Relaxed structures from a DFT study of the aqueous cleavage of the Ge-Ge bond of GeH2(OH)-GeH3 (a cluster model of germanium) by OH⁻; 3 further explicit waters

They can include metastable forms and fragments. Learned potentials proposed many of the starting structures.

The reactants' complex (2 Ge, 13 H and 5 O atoms, charge -1, singlet), relaxed in B3LYP-D4 in a continuum of water:
20
pbc="F F F"
O 0.067 -0.005 -0.305
Ge 0.6 -1.698 -0.204
Ge 0.15 -2.582 2.032
O -1.368 0.785 -2.307
O 1.84 1.877 -0.344
O 0.237 3.094 -2.302
O -1.404 0.81 1.707
H -2.26 0.931 -1.96
H -0.149 -2.541 -1.273
H 2.12 -1.783 -0.514
H 0.493 -4.085 2.143
H -1.343 -2.414 2.401
H 0.975 -1.835 3.104
H -0.83 0.426 -1.517
H 1.17 1.109 -0.288
H 1.807 2.304 0.525
H -0.4 2.348 -2.378
H 0.858 2.78 -1.607
H -0.84 0.47 0.939
H -1.722 0.009 2.148

The products' complex (2 Ge, 13 H and 5 O atoms, charge -1, singlet), relaxed in B3LYP-D4 in a continuum of water:
20
pbc="F F F"
O 1.486 -0.442 0.863
Ge 2.158 -0.393 -0.746
Ge -1.996 1.515 -0.07
O 0.81 -0.424 -2.011
O -0.908 -2.518 -1.321
O -0.625 -1.85 1.379
O 1.322 1.835 2.128
H -0.639 2.035 -0.576
H 2.948 0.912 -1
H 2.937 -1.669 -1.127
H -1.861 1.068 1.396
H -3.041 2.642 -0.165
H -2.446 0.325 -0.933
H 0.286 0.393 -1.981
H -0.895 -2.359 -0.349
H -0.33 -1.799 -1.662
H 0.206 -1.292 1.176
H -1.311 -1.199 1.594
H 0.521 2.262 1.792
H 1.378 0.961 1.615

An intermediate (2 Ge, 13 H and 5 O atoms, charge -1, singlet), relaxed in B3LYP-D4 in a continuum of water:
20
pbc="F F F"
O -2.092 0.941 1.099
Ge -0.122 0.471 1.424
Ge -0.378 -1.765 0.477
O 1.913 0.225 1.566
O 0.432 1.038 -2.553
O 2.583 0.116 -0.978
O -2.175 0.729 -1.528
H -2.674 0.285 1.513
H 0.2 1.72 0.586
H -0.271 0.628 2.953
H 0.026 -1.82 -1.012
H -1.836 -2.276 0.571
H 0.518 -2.786 1.221
H 2.134 -0.588 2.044
H 1.12 0.7 -1.937
H -0.434 0.893 -2.11
H 2.378 0.145 0.01
H 3.319 0.733 -1.101
H -2.443 -0.181 -1.725
H -2.197 0.792 -0.52

An intermediate (2 Ge, 13 H and 5 O atoms, charge -1, singlet), relaxed in B3LYP-D4 in a continuum of water:
20
pbc="F F F"
O -0.185 0.264 2.488
Ge -0.182 -1.484 2.059
Ge -1.096 -0.977 -2.036
O 2.638 0.341 0.144
O 0.876 2.009 -1.168
O -1.332 1.741 0.469
O 0.866 -1.697 0.592
H -0.633 0.806 1.789
H 0.54 -2.185 3.208
H -1.6 -1.955 1.713
H -1.934 -1.598 -3.25
H -0.522 0.247 -2.91
H -2.333 -0.121 -1.464
H 2.034 -0.414 0.363
H 0.521 1.45 -1.884
H 1.539 1.432 -0.713
H -1.857 1.117 -0.065
H -0.538 1.909 -0.097
H 2.879 0.723 1.002
H 0.318 -1.609 -0.241
